Relaxed structures: Rb2HOCl

Films of Rb2HOCl with (010) faces were cut to different thicknesses. Each has the bulk's composition, and bare surfaces. Indices refer to the conventional cell of the ordered crystal (P21/m). The in-plane lattice was held at the bulk's, and all atoms relaxed.

The (010) surface of Rb2HOCl (P21/m), 4.4 Å film, relaxed in HSE06 (VASP):
10
Lattice="8.6791 0.0172 0 -2.0263 6.4526 0 0 0 15.1898" pbc="T T F"
H 1.282 1.449 5.814
Cl 5.332 2.115 6.461
O 1.103 0.986 6.636
Rb 3.661 5.109 6.717
Rb -1.218 4.804 6.753
Rb 7.871 1.666 8.437
Rb 2.992 1.361 8.473
O 5.549 5.484 8.554
Cl 1.32 4.355 8.728
H 5.37 5.021 9.376

The (010) surface of Rb2HOCl (P21/m), 4.4 Å film, relaxed in PBEsol (VASP):
10
Lattice="8.5581 -0.0003 0 -2.0107 6.2695 0 0 0 15.1898" pbc="T T F"
H 1.331 1.464 5.858
Cl 5.24 2.018 6.454
O 1.081 0.999 6.675
Rb -1.19 4.651 6.744
Rb 3.588 4.941 6.68
Rb 7.737 1.618 8.446
Rb 2.959 1.328 8.51
O 5.467 5.27 8.514
Cl 1.308 4.251 8.736
H 5.216 4.806 9.332

The (010) surface of Rb2HOCl (P21/m), 4.4 Å film, relaxed in r2SCAN (VASP):
10
Lattice="8.6046 0.0014 0 -2.0204 6.3076 0 0 0 15.1898" pbc="T T F"
H 1.231 1.491 5.817
Cl 5.256 2.014 6.447
O 1.001 1.033 6.633
Rb -1.167 4.67 6.689
Rb 3.674 4.979 6.692
Rb 2.91 1.33 8.498
Rb 7.752 1.639 8.501
O 5.583 5.276 8.557
Cl 1.329 4.295 8.743
H 5.353 4.818 9.373

The (010) surface of Rb2HOCl (P21/m), 6.6 Å film, relaxed in HSE06 (VASP):
15
Lattice="8.6791 0.0172 0 -2.0263 6.4526 0 0 0 17.3796" pbc="T T F"
H 1.181 1.506 5.88
Cl 5.307 2.411 6.441
Rb 3.809 5.534 6.522
O 0.912 1.022 6.665
Rb -1.074 4.827 6.659
Rb 7.846 1.506 8.69
Rb 2.836 1.684 8.69
H 5.38 4.296 8.69
Cl 1.5 4.787 8.69
O 5.549 5.247 8.69
O 0.912 1.022 10.714
Rb -1.074 4.827 10.72
Cl 5.307 2.411 10.939
Rb 3.809 5.534 10.858
H 1.181 1.506 11.5

The (010) surface of Rb2HOCl (P21/m), 6.6 Å film, relaxed in PBEsol (VASP):
15
Lattice="8.5581 -0.0003 0 -2.0107 6.2695 0 0 0 17.3796" pbc="T T F"
H 1.131 1.48 5.865
Cl 5.196 2.333 6.496
Rb 3.81 5.37 6.544
O 0.82 1.024 6.667
Rb -1.024 4.655 6.677
Rb 7.692 1.456 8.69
Rb 2.752 1.647 8.69
H 5.335 4.083 8.69
Cl 1.506 4.689 8.69
O 5.534 5.044 8.69
O 0.82 1.024 10.712
Rb -1.024 4.655 10.702
Rb 3.81 5.37 10.836
Cl 5.196 2.333 10.883
H 1.131 1.48 11.514

The (010) surface of Rb2HOCl (P21/m), 6.6 Å film, relaxed in r2SCAN (VASP):
15
Lattice="8.6046 0.0014 0 -2.0204 6.3076 0 0 0 17.3796" pbc="T T F"
H 1.101 1.464 5.836
Cl 5.197 2.341 6.447
Rb 3.907 5.429 6.493
O 0.755 1.038 6.629
Rb -0.994 4.66 6.651
Rb 7.694 1.472 8.69
Rb 2.734 1.663 8.69
H 5.383 4.123 8.69
Cl 1.564 4.751 8.69
O 5.618 5.063 8.69
Rb -0.994 4.66 10.729
O 0.755 1.038 10.75
Cl 5.197 2.341 10.932
Rb 3.907 5.429 10.887
H 1.101 1.464 11.543
